Relaxed crystal structures

KNaPrNbO5 (P4/nmm), relaxed in r2SCAN:
{"group": "P4/nmm", "origin": 2, "cell": {"a": 5.758, "c": 8.252}, "sites": [["K", "2a", 0.75, 0.25, 0], ["Na", "2c", 0.25, 0.25, 0.2411], ["Pr", "2b", 0.75, 0.25, 0.5], ["Nb", "2c", 0.25, 0.25, 0.7453], ["O", "2c", 0.25, 0.25, 0.9678], ["O", "8j", 0.0204, 0.0204, 0.6743]]}

LiPrO2 (P21/c), relaxed in r2SCAN:
{"group": "P2_1/c", "cell": {"a": 5.808, "b": 6.145, "c": 5.816, "beta": 102.31}, "sites": [["Li", "4e", 0.1639, 0.1417, 0.1854], ["Pr", "4e", 0.2987, 0.5699, 0.198], ["O", "4e", 0.0731, 0.6306, 0.7955], ["O", "4e", 0.4094, 0.2387, 0.9835]]}

NaPr2NbO6 (P21/c), relaxed in r2SCAN:
{"group": "P2_1/n", "cell": {"a": 5.619, "b": 5.969, "c": 8.092, "beta": 91.24}, "sites": [["Na", "2a", 0, 0, 0], ["Nb", "2d", 0.5, 0.5, 0], ["Pr", "4e", 0.4802, 0.0655, 0.2546], ["O", "4e", 0.2114, 0.3252, 0.0524], ["O", "4e", 0.6216, 0.4466, 0.2295], ["O", "4e", 0.332, 0.7794, 0.0715]]}

LiPr2NbO6 (P21/c), relaxed in r2SCAN:
{"group": "P2_1/n", "cell": {"a": 5.547, "b": 5.815, "c": 7.871, "beta": 90.68}, "sites": [["Li", "2a", 0, 0, 0], ["Nb", "2d", 0.5, 0.5, 0], ["Pr", "4e", 0.4856, 0.0619, 0.2518], ["O", "4e", 0.2091, 0.3138, 0.0481], ["O", "4e", 0.5996, 0.4656, 0.2417], ["O", "4e", 0.3164, 0.7861, 0.0548]]}
